Relaxed structures from a DFT study of these cases:
- an O vacancy near the interface of amorphous Al2O3 on amorphous In3GaZn2O8
- an O vacancy with 2 N in place of 2 O beside it near the interface of amorphous Al2O3 on amorphous In3GaZn2O8

They can include metastable forms and reference structures, such as a clean host or a free molecule. Learned potentials proposed many of the starting structures, and made any amorphous part.

A periodic cell (Al52Ga10In30N2O155Zn20, charge +3, net moment 1 μB), relaxed in r2SCAN:
269
Lattice="11 0 0 0 11 0 0 0 26.1985" pbc="T T T"
O 0.374 10.082 0.206
In 8.31 3.465 0.322
O 7.526 9.433 0.279
In 2.557 3.696 0.659
O 5.566 7.079 0.654
Zn 3.582 0.33 0.795
Zn 6.889 0.183 0.851
O 9.262 5.136 1.01
Ga 5.735 5.183 1.068
In 3.481 7.393 1.109
In 9.387 9.107 1.138
O 5.946 3.136 1.17
O 1.334 7.715 1.192
O 3.857 5.161 1.447
In 0.106 6.01 1.431
Zn 0.054 2.411 1.606
O 9.186 2.226 1.725
O 3.288 9.636 1.721
Zn 1.356 9.716 1.941
O 3.29 2.006 1.972
O 1.054 3.927 2.31
O 9.378 7.465 2.441
O 5.817 0.058 2.481
O 0.863 0.787 2.572
O 8.828 10.545 2.58
Zn 8.465 5.662 2.695
In 5.321 2.094 2.827
O 6.532 5.54 2.788
O 3.977 7.217 3.171
Zn 4.113 5.122 3.427
Ga 10.329 0.1 3.486
Ga 2.315 1.514 3.526
Zn 8.862 2.704 3.542
In 4.309 9.434 3.542
O 0.531 6.467 3.615
O 0.195 9.413 3.564
O 7.162 1.932 3.935
O 9.426 4.472 4.029
Ga 10.157 7.697 4.125
Zn 2.292 7.065 4.194
In 7.265 10.667 4.161
O 3.501 0.306 4.301
O 4.701 3.474 4.292
In 0.631 4.388 4.338
O 6.142 8.882 4.286
In 6.413 6.827 4.526
O 10.077 1.488 4.629
O 2.633 5.253 4.816
O 1.77 2.515 5.001
O 8.509 7.069 5.047
O 2.931 8.634 5.171
Zn 1.193 9.456 5.236
O 8.81 10.128 5.594
In 6.377 2.761 5.681
O 6.853 4.896 5.732
O 10.833 8.099 5.881
Zn 4.284 0.445 6.045
O 6.303 0.467 5.96
In 3.212 3.816 6.116
In 8.958 4.962 6.079
O 0.082 4.772 6.331
O 5.215 6.819 6.282
In 9.337 0.966 6.502
Zn 1.254 1.591 6.729
O 4.538 2.311 6.691
O 8.292 2.851 6.706
O 1.175 10.653 6.693
In 8.816 8.369 6.827
Zn 0.362 6.527 7.035
In 3.794 8.092 7.027
Zn 5.941 5.426 7.367
O 4.347 10.122 7.507
O 9.386 6.444 7.664
O 2.148 2.963 7.846
O 4.174 4.766 7.942
O 1.715 7.716 7.85
In 6.48 10.647 7.907
O 10.738 1.587 7.974
Ga 0.854 9.441 8.012
O 7.116 8.644 8.059
O 8.385 0.462 8.313
O 7.051 4.674 8.728
O 10.093 9.24 8.67
In 4.174 2.562 8.755
In 7.913 2.686 8.804
O 6.06 1.583 8.943
O 4.225 7.802 9.118
Zn 8.753 5.548 9.243
In 0.605 3.049 9.317
O 1.669 9.749 9.643
In 3.787 10.046 9.592
O 9.622 3.828 9.713
O 3.298 1.032 9.757
In 3.871 5.612 9.813
In 9.797 0.234 9.862
In 6.314 7.946 9.905
Zn 1.869 7.845 9.959
Ga 9.813 8.205 10.231
O 5.834 10.012 10.282
O 0.136 6.985 10.442
O 8.287 7.153 10.408
O 4.614 3.575 10.558
O 2.018 4.237 10.559
O 0.233 1.455 10.715
O 8.233 1.553 10.726
Zn 6.348 1.01 10.784
O 5.589 6.236 10.954
Zn 1.987 0.632 11.085
O 2.768 6.745 11.27
O 9.772 9.64 11.421
Zn 6.009 4.346 11.691
In 9.277 2.946 11.828
In 1 5.696 11.814
O 3.201 10.083 11.829
Ga 3.253 3.415 11.877
Zn 8.119 6.329 12.208
Zn 5.124 10.091 12.315
O 5.484 1.018 12.484
O 2.366 1.977 12.52
O 10.799 4.139 12.456
N 7.745 4.453 12.481
In 4.367 6.69 12.743
O 5.748 8.339 12.768
O 4.277 4.582 12.906
Ga 9.884 9.122 13.218
O 10.056 1.603 13.382
O 8.577 7.773 13.382
Ga 0.914 1.658 13.616
O 0.552 8.427 13.633
In 2.416 9.472 13.613
O 0.99 5.753 13.952
Ga 6.072 1.373 14.144
O 3.194 7.6 14.1
Al 10.992 4.35 14.195
Al 7.82 4.319 14.315
O 1.31 0.071 14.455
In 6.948 8.569 14.473
N 7.544 2.481 14.575
O 6.373 10.573 14.745
O 0.941 3.043 14.813
O 9.376 10.014 14.788
O 9.452 4.758 14.943
Al 0.822 7.182 14.913
In 9.187 1.138 15.279
O 7.179 5.693 15.288
O 2.993 9.462 15.72
O 10.242 7.334 15.758
O 5.255 1.581 15.883
Al 3.569 7.694 15.928
O 5.601 7.755 15.919
O 4.025 5.883 15.986
Al 8.86 6.224 16.006
Al 9.751 9.001 16.231
Al 1.747 10.614 16.174
O 1.857 6.924 16.289
Al 6.157 0.113 16.438
O 2.933 3.542 16.446
Al 5.701 5.884 16.38
O 8.103 8.259 16.534
Al 1.237 2.733 16.584
O 10.368 2.135 16.718
Al 2.482 5.245 16.665
O 7.869 0.373 16.865
O 2.011 1.173 16.864
Al 4.504 2.894 16.884
O 0.245 9.802 16.895
O 5.743 4.178 17.121
O 0.549 4.368 17.136
O 5.492 9.853 17.427
Al 9.784 3.658 17.46
O 8.838 5.219 17.477
Al 6.527 8.273 17.47
O 8.032 2.922 17.843
O 3.816 7.842 17.867
O 6.566 6.423 17.953
Al 7.233 4.49 18.08
O 2.567 10.321 18.274
Al 7.932 1.274 18.39
O 4.227 2.022 18.391
Al 4.062 9.473 18.38
O 2.513 5.358 18.453
Al 0.804 9.685 18.64
Al 2.553 1.179 18.677
O 1.39 2.584 18.803
Al 2.658 7.024 18.901
Al 1.086 4.409 19.051
O 1.263 8.046 19.138
O 6.462 0.636 19.164
O 6.832 8.572 19.226
O 10.097 9.131 19.236
O 10.154 3.537 19.256
O 9.302 0.944 19.44
O 0.713 0.212 19.613
Al 10.868 1.887 19.583
O 0.023 5.774 19.582
Al 7.183 6.838 19.689
Al 10.618 7.485 19.83
Al 5.065 1.602 19.921
O 7.471 4.803 19.853
Al 9.39 5.056 20.047
O 8.903 6.847 20.079
O 4.527 9.429 20.162
Al 6.382 10.023 20.291
Al 9.48 10.387 20.282
O 3.351 0.971 20.386
O 3.408 6.854 20.493
O 5.88 2.905 20.928
O 1.831 4.282 20.856
O 5.898 6.442 20.876
O 7.967 10.214 21.094
O 0.408 1.92 21.324
Al 6.083 4.699 21.312
Al 4.783 7.815 21.29
O 5.563 0.428 21.395
Al 0.925 0.205 21.494
Al 2.921 5.507 21.497
Al 3.809 10.601 21.472
O 0.135 7.504 21.622
O 2.116 9.883 21.581
O 9.731 4.635 21.741
O 10.42 10.342 21.763
O 6.125 8.813 21.972
Al 1.403 3.096 22.087
O 4.299 4.614 22.183
Al 6.405 1.771 22.261
Al 1.752 8.277 22.441
Al 0.039 5.674 22.583
O 1.751 6.376 22.57
O 3.601 8.19 22.638
O 8.1 2.151 22.725
Al 7.547 9.511 22.657
O 7.132 4.794 22.827
O 2.777 2.402 22.998
Al 8.684 3.879 22.959
O 0.714 4.088 23.334
O 3.971 10.9 23.312
O 0.998 0.419 23.466
Al 4.11 3.447 23.532
O 8.974 8.852 23.473
Al 10.435 9.97 23.469
O 5.557 2.416 23.685
O 7.016 10.949 23.667
Al 2.644 0.868 23.905
O 10.012 6 23.922
O 0.746 8.8 23.884
O 4.967 6.319 24.142
Al 8.323 1.174 24.246
Al 6.541 5.696 24.269
Al 4.124 7.8 24.258
Al 5.365 10.701 24.394
Al 9.233 7.389 24.501
O 9.787 0.259 24.585
O 9.319 3.488 24.579
O 7.53 7.066 24.861
O 5.331 9.005 24.866
Al 0.033 3.934 24.953
O 3.982 3.375 25.312
Al 0.499 0.633 25.364
O 2.767 7.944 25.351
O 2.328 0.689 25.586
Al 5.654 2.557 25.609
O 6.589 4.527 25.596
O 7.427 1.728 25.667
Al 0.993 8.399 25.664
O 5.157 0.718 25.839
O 0.381 2.364 25.839
O 10.225 7.82 25.881
Al 6.523 8.146 25.872
O 1.041 4.954 25.999

A periodic cell (Al52Ga10In30N2O155Zn20, charge +4), relaxed in r2SCAN:
269
Lattice="11 0 0 0 11 0 0 0 26.1985" pbc="T T T"
O 0.929 4.853 0
O 0.355 10.095 0.209
In 8.242 3.56 0.32
O 7.556 9.477 0.27
O 5.467 7.099 0.396
In 2.591 3.633 0.644
Zn 3.653 0.291 0.713
Zn 6.912 0.252 0.744
O 9.114 5.271 0.946
Ga 5.701 5.249 0.97
O 6.023 3.234 1.1
In 3.474 7.433 1.13
In 9.442 9.241 1.053
In 10.924 6.257 1.246
O 1.351 7.801 1.181
O 3.83 5.176 1.409
Zn 0.071 2.304 1.587
O 9.217 2.331 1.648
O 3.313 9.633 1.703
O 3.375 1.945 1.836
Zn 1.379 9.823 1.962
O 9.414 7.564 2.338
O 5.84 0.134 2.398
O 8.862 10.629 2.55
O 0.855 0.724 2.617
O 1.353 3.433 2.58
In 5.334 2.152 2.724
O 6.485 5.672 2.679
Zn 8.41 5.768 2.676
O 4.039 7.209 3.187
Ga 2.243 1.774 3.427
Zn 4.059 5.12 3.398
Zn 8.867 2.791 3.452
O 0.541 6.447 3.512
In 4.289 9.578 3.53
Ga 10.299 0.12 3.588
O 0.183 9.419 3.585
O 7.168 2.045 3.887
O 9.424 4.564 3.967
Ga 10.213 7.727 4.025
In 7.252 10.772 4.042
Zn 2.29 7.097 4.126
O 3.381 0.415 4.231
O 4.61 3.454 4.224
O 6.13 9 4.222
In 0.603 4.405 4.331
In 6.286 6.932 4.434
O 10.093 1.645 4.604
O 2.599 5.313 4.854
O 8.501 7.16 4.907
O 1.762 2.562 5.123
O 2.909 8.686 5.098
Zn 1.2 9.558 5.225
O 8.876 10.346 5.455
In 6.259 2.878 5.582
O 6.773 4.984 5.583
O 6.169 0.606 5.809
O 10.844 8.132 5.848
Zn 4.114 0.553 5.973
In 8.863 5.097 5.974
In 3.115 3.893 6.201
O 10.977 4.823 6.339
O 5.281 7.003 6.3
In 9.197 1.216 6.432
In 8.839 8.51 6.597
Zn 1.211 1.596 6.726
O 4.446 2.353 6.74
O 8.119 3.043 6.787
O 1.329 10.657 6.758
In 3.773 8.157 6.943
Zn 0.295 6.577 7.005
Zn 5.9 5.459 7.262
O 4.304 10.17 7.532
O 9.247 6.568 7.617
O 7.159 9.016 7.686
O 1.744 7.738 7.827
In 6.335 10.95 7.76
O 10.645 1.566 7.927
O 2.017 3.059 7.955
O 4.148 4.775 7.964
Ga 0.88 9.475 8.043
O 8.208 0.687 8.25
O 10.074 9.344 8.629
In 3.998 2.592 8.8
In 7.713 2.867 8.896
O 6.815 4.897 8.919
O 5.918 1.711 9.121
O 4.432 7.729 9.133
In 0.365 3.154 9.168
Zn 8.629 5.658 9.203
In 6.45 8.194 9.362
In 3.785 10.053 9.636
In 9.648 0.269 9.682
O 3.143 0.981 9.704
O 1.671 9.642 9.714
O 9.472 3.92 9.761
In 4.396 5.645 9.825
Zn 1.924 7.685 9.846
Ga 9.762 8.288 10.178
O 0.034 6.999 10.313
O 8.116 7.352 10.298
O 5.85 10.007 10.3
O 0.072 1.462 10.623
O 4.062 3.643 10.649
O 8.211 1.638 10.785
Zn 6.384 0.954 10.882
Zn 1.808 0.518 10.97
O 2.772 6.49 11.108
O 1.027 4.003 11.201
O 9.717 9.677 11.393
O 5.694 5.857 11.547
In 9.719 2.674 11.783
O 3.223 9.921 11.83
In 0.811 5.979 11.889
Ga 2.658 3.429 11.951
Zn 5.343 3.88 12.131
Zn 7.134 7.086 12.061
Zn 5.124 9.902 12.302
O 2.261 1.718 12.474
O 5.514 0.794 12.583
In 4.129 6.489 12.897
O 5.631 8.174 12.977
O 9.556 4.251 13.121
O 3.705 4.416 13.109
Ga 9.84 9.015 13.159
N 6.844 3.647 13.28
O 8.403 7.824 13.295
O 0.505 8.21 13.386
O 10.166 1.466 13.518
In 2.367 9.403 13.6
Ga 1.046 1.478 13.796
O 0.796 5.575 13.882
N 7.165 2.771 14.124
O 2.841 7.431 14.102
Ga 6.006 1.146 14.287
Al 10.882 4.203 14.406
Al 8.215 4.4 14.383
In 6.992 8.615 14.636
O 1.3 10.887 14.615
O 1.04 2.981 14.803
Al 0.959 7.059 14.825
O 9.509 9.836 14.813
O 6.556 10.574 15.031
O 7.416 5.715 15.322
In 9.655 0.843 15.491
O 9.578 4.449 15.558
O 3.154 9.368 15.641
O 10.333 7.237 15.679
O 4.104 5.865 15.923
O 5.373 1.569 15.993
Al 3.575 7.625 16.028
O 5.7 7.697 15.982
Al 8.903 6.338 16.303
O 1.886 6.85 16.297
Al 9.92 8.872 16.28
Al 1.972 10.494 16.336
O 3.059 3.537 16.432
Al 5.793 5.842 16.38
Al 1.418 2.713 16.681
Al 2.534 5.208 16.74
O 8.26 8.155 16.664
Al 6.342 0.247 16.848
O 2.167 1.131 16.843
O 10.594 2.099 16.833
O 8.177 0.381 16.872
O 0.369 9.715 16.929
Al 4.589 2.883 16.962
O 5.846 4.159 17.109
O 0.745 4.396 17.079
Al 9.933 3.783 17.334
O 5.621 9.78 17.501
O 8.232 3.029 17.629
Al 6.599 8.2 17.553
O 8.984 5.36 17.761
O 3.879 7.763 17.909
O 6.644 6.357 17.961
Al 7.338 4.492 18.096
O 2.665 10.229 18.164
Al 8.152 1.442 18.31
Al 4.168 9.398 18.425
O 4.191 2.075 18.459
O 2.659 5.346 18.52
O 6.485 1 18.615
Al 2.608 1.135 18.736
Al 0.913 9.617 18.709
O 1.514 2.613 18.759
Al 1.196 4.43 19.114
Al 2.822 6.976 19.113
O 10.28 3.549 19.164
O 1.431 8.031 19.273
O 6.881 8.45 19.284
O 10.221 9.11 19.264
O 0.865 0.256 19.503
O 9.374 0.957 19.454
Al 10.954 1.91 19.496
O 0.129 5.808 19.5
Al 7.276 6.743 19.753
Al 5.169 1.537 19.865
O 7.55 4.714 19.863
Al 9.514 5.069 19.945
Al 10.714 7.469 19.976
O 8.975 6.824 20.126
O 4.567 9.37 20.153
Al 9.48 10.356 20.242
O 3.455 0.811 20.381
Al 6.35 9.69 20.483
O 3.536 6.761 20.721
O 5.951 2.831 20.921
O 1.857 4.307 20.932
O 6.022 6.329 20.93
O 8.008 10.038 21.036
O 5.864 0.37 21.128
O 0.458 1.935 21.241
Al 6.206 4.579 21.299
Al 0.93 0.227 21.433
Al 3.713 10.335 21.436
O 1.991 9.819 21.495
O 9.908 4.64 21.649
Al 2.954 5.446 21.715
O 0.153 7.455 21.698
O 10.388 10.45 21.726
Al 4.938 7.458 21.798
Al 1.359 3.1 22.114
O 6.205 8.745 22.073
Al 6.591 1.664 22.203
O 4.397 4.538 22.254
Al 1.702 8.168 22.412
Al 0.137 5.77 22.565
O 3.583 8.447 22.628
O 8.226 2.285 22.662
Al 7.645 9.552 22.689
O 7.233 4.821 22.813
O 1.917 6.321 22.851
O 2.758 2.361 22.959
Al 8.865 4.065 22.962
O 4.077 10.958 23.154
O 1.016 0.424 23.388
O 0.708 4.062 23.402
Al 10.487 10.017 23.415
O 7.105 0.075 23.532
Al 4.158 3.289 23.46
O 9.042 8.893 23.52
O 5.608 2.28 23.625
O 5.117 6.709 23.581
Al 2.683 0.793 23.791
O 9.855 5.868 23.828
O 0.783 8.85 23.891
Al 6.534 5.805 24.119
Al 8.555 1.476 24.233
Al 4.129 8.035 24.245
Al 5.458 10.873 24.279
Al 9.256 7.363 24.441
O 9.861 0.322 24.572
O 9.383 3.329 24.605
O 7.532 7.128 24.812
O 5.38 9.178 24.84
Al 0.093 3.821 25.008
O 4.002 3.346 25.244
Al 0.58 0.588 25.309
O 6.456 4.628 25.446
O 2.815 7.984 25.367
O 2.401 0.472 25.464
Al 5.694 2.596 25.531
O 7.463 1.803 25.616
Al 1.051 8.463 25.635
O 5.213 0.775 25.798
O 10.287 7.765 25.828
Al 6.544 8.235 25.807
O 0.583 2.295 25.858

A periodic cell (Al52Ga10In30N2O155Zn20, charge +4), relaxed in r2SCAN:
269
Lattice="11 0 0 0 11 0 0 0 26.1985" pbc="T T T"
O 0.914 4.819 -0.002
O 7.555 9.463 0.246
O 0.33 10.058 0.182
In 8.231 3.525 0.346
O 5.444 7.091 0.386
Zn 3.651 0.247 0.703
Zn 6.914 0.236 0.728
In 2.587 3.605 0.668
O 9.079 5.25 0.945
Ga 5.697 5.242 0.97
O 6.034 3.218 1.101
In 3.441 7.397 1.11
In 9.426 9.182 1.055
O 1.318 7.766 1.156
In 10.908 6.21 1.255
O 3.83 5.15 1.4
Zn 0.074 2.234 1.575
O 9.222 2.275 1.636
O 3.314 9.591 1.687
O 3.393 1.898 1.831
Zn 1.38 9.762 1.938
O 5.859 0.084 2.38
O 9.41 7.515 2.35
O 1.35 3.374 2.546
O 8.879 10.572 2.546
O 0.871 0.656 2.586
In 5.355 2.101 2.718
O 6.472 5.649 2.689
Zn 8.406 5.709 2.702
O 4.005 7.184 3.153
Ga 2.263 1.691 3.404
Zn 4.112 5.101 3.393
Zn 8.899 2.718 3.455
O 0.545 6.382 3.494
In 4.292 9.481 3.524
Ga 10.325 0.041 3.577
O 0.205 9.348 3.577
O 7.192 1.979 3.863
O 9.439 4.498 3.961
Ga 10.224 7.663 4.037
In 7.269 10.697 4.03
Zn 2.29 7.029 4.129
O 3.401 0.332 4.22
O 4.656 3.423 4.206
O 6.147 8.922 4.199
In 0.63 4.338 4.314
In 6.34 6.871 4.493
O 10.127 1.562 4.587
O 2.625 5.244 4.828
O 8.531 7.089 4.929
O 1.792 2.486 5.073
O 2.936 8.597 5.119
Zn 1.23 9.47 5.209
O 8.899 10.244 5.453
In 6.319 2.819 5.566
O 6.817 4.923 5.613
O 6.213 0.515 5.786
Zn 4.175 0.495 5.945
O 10.879 8.049 5.851
In 8.909 5.007 5.994
In 3.164 3.812 6.155
O 0.022 4.747 6.318
O 5.286 6.913 6.322
In 9.264 1.109 6.422
In 8.879 8.425 6.639
Zn 1.278 1.481 6.678
O 4.53 2.308 6.699
O 8.189 2.936 6.735
O 1.354 10.552 6.744
Zn 0.34 6.489 7.028
In 3.775 8.069 6.975
Zn 5.932 5.386 7.312
O 4.329 10.114 7.502
O 9.309 6.482 7.63
O 7.183 8.89 7.739
In 6.392 10.832 7.726
O 10.718 1.434 7.921
O 2.105 2.907 7.85
O 1.756 7.64 7.876
O 4.159 4.715 7.986
Ga 0.895 9.363 8.022
O 8.27 0.575 8.223
O 10.099 9.234 8.637
In 4.081 2.558 8.767
In 7.772 2.755 8.845
O 6.933 4.754 8.873
O 5.963 1.58 9.041
In 0.489 3.007 9.138
O 4.409 7.676 9.126
Zn 8.699 5.55 9.212
In 6.428 8.085 9.422
In 3.783 10.059 9.578
In 9.71 0.17 9.66
O 9.572 3.791 9.688
O 1.697 9.624 9.677
O 3.211 1.005 9.783
In 4.245 5.616 9.853
Zn 1.875 7.702 9.988
Ga 9.755 8.196 10.203
O 8.126 7.258 10.325
O 5.81 9.925 10.316
O 0.049 6.944 10.385
O 4.402 3.567 10.63
O 0.108 1.366 10.65
O 8.192 1.529 10.742
Zn 6.336 0.904 10.847
O 1.563 3.945 10.765
Zn 1.861 0.49 11.033
O 2.747 6.46 11.175
O 9.696 9.619 11.388
O 5.69 5.97 11.485
In 9.66 2.559 11.721
In 0.735 5.581 11.757
O 3.139 9.953 11.841
Ga 2.962 3.328 11.857
Zn 5.66 4.027 12.082
Zn 7.146 7.101 12.122
Zn 5.051 9.867 12.268
O 2.322 1.746 12.518
O 5.48 0.755 12.562
O 10.226 4.28 12.598
In 4.081 6.486 12.925
O 5.61 8.196 13.022
O 3.917 4.38 13.062
Ga 9.813 9.043 13.18
N 7.056 3.721 13.395
O 8.365 7.868 13.377
O 10.153 1.521 13.521
O 0.503 8.409 13.533
In 2.331 9.532 13.66
Ga 1.038 1.598 13.777
O 0.894 5.676 13.863
O 2.903 7.571 14.14
N 7.092 2.755 14.202
Al 10.883 4.298 14.243
Ga 5.889 1.176 14.268
In 6.928 8.748 14.637
O 1.252 0.04 14.69
O 1.007 3.082 14.808
Al 0.938 7.149 14.794
O 9.436 9.889 14.828
O 6.5 10.678 15.106
Al 7.855 3.985 15.403
O 9.557 4.464 15.372
In 9.706 0.865 15.471
O 7.284 5.667 15.592
O 10.291 7.289 15.667
O 3.125 9.509 15.695
O 4.039 5.976 15.919
O 5.308 1.691 15.994
Al 3.517 7.745 16.003
O 5.676 7.827 16.046
Al 8.828 6.468 16.259
O 1.836 6.962 16.301
Al 9.906 8.927 16.271
Al 1.914 10.598 16.39
O 2.998 3.623 16.457
Al 5.675 5.985 16.484
Al 1.359 2.801 16.635
Al 2.483 5.313 16.714
O 8.232 8.239 16.685
O 8.186 0.596 16.85
O 10.534 2.206 16.815
Al 6.367 0.449 16.887
O 2.073 1.228 16.954
Al 4.508 2.951 17.013
O 0.322 9.782 16.959
O 8.059 3.271 17.096
O 0.727 4.48 17.114
Al 9.972 3.939 17.248
O 5.699 4.28 17.21
Al 6.592 8.338 17.584
O 5.662 9.982 17.624
O 8.979 5.452 17.689
O 3.89 7.875 17.913
O 6.594 6.462 18.036
Al 7.265 4.671 18.062
Al 8.266 1.757 18.228
O 2.607 10.275 18.209
Al 4.155 9.519 18.431
O 6.538 1.424 18.532
O 4.084 2.128 18.506
O 2.715 5.438 18.503
Al 0.878 9.622 18.744
Al 2.5 1.197 18.818
O 1.362 2.719 18.867
O 9.748 3.36 19.029
Al 2.87 7.062 19.12
Al 1.371 4.5 19.177
O 1.378 7.975 19.224
O 6.883 8.527 19.316
O 10.205 9.08 19.291
O 9.305 0.909 19.396
O 0.811 0.308 19.509
Al 10.821 1.939 19.521
O 0.066 5.637 19.502
Al 5.18 1.649 19.842
O 7.486 4.713 19.822
Al 7.252 6.825 19.775
Al 9.418 4.984 19.948
Al 10.693 7.39 19.931
O 8.96 6.775 20.098
O 4.532 9.407 20.17
Al 9.427 10.342 20.224
O 3.39 0.841 20.432
Al 6.318 9.742 20.512
O 3.523 6.792 20.746
O 5.919 0.453 21.017
O 5.891 2.899 20.966
O 1.915 4.338 20.967
O 6.018 6.382 20.955
O 7.987 10.018 21.067
O 0.378 1.981 21.257
Al 6.173 4.627 21.32
Al 0.881 0.257 21.432
O 1.902 9.793 21.43
Al 3.616 10.323 21.436
O 9.883 4.584 21.629
O 0.137 7.399 21.65
O 10.341 10.477 21.715
Al 2.962 5.496 21.787
Al 4.915 7.509 21.813
Al 1.342 3.115 22.114
O 6.147 8.804 22.098
Al 6.58 1.699 22.192
O 4.395 4.585 22.313
Al 1.647 8.169 22.398
Al 0.104 5.754 22.555
O 3.529 8.495 22.623
O 8.202 2.322 22.666
Al 7.614 9.563 22.711
O 7.207 4.855 22.815
O 1.883 6.346 22.886
O 2.737 2.392 22.968
Al 8.846 4.109 22.994
O 4.067 10.983 23.116
O 1.026 0.425 23.35
O 0.683 4.082 23.398
Al 10.44 10.01 23.392
O 7.077 0.096 23.51
Al 4.148 3.297 23.476
O 9.009 8.882 23.519
O 5.587 2.275 23.627
O 5.075 6.755 23.576
Al 2.679 0.814 23.783
O 9.767 5.856 23.763
O 0.733 8.844 23.864
Al 6.476 5.816 24.125
Al 8.558 1.5 24.223
Al 4.087 8.08 24.241
Al 5.438 10.9 24.264
Al 9.206 7.346 24.432
O 9.856 0.326 24.54
O 9.38 3.325 24.616
O 7.486 7.131 24.804
O 5.347 9.204 24.844
Al 0.098 3.775 25.013
Al 0.576 0.547 25.292
O 3.981 3.325 25.255
O 2.398 0.426 25.442
O 6.411 4.621 25.433
O 2.775 7.984 25.351
Al 5.683 2.595 25.537
O 7.456 1.795 25.604
Al 1.01 8.434 25.614
O 5.202 0.778 25.794
O 0.588 2.251 25.839
O 10.259 7.717 25.806
Al 6.507 8.242 25.805
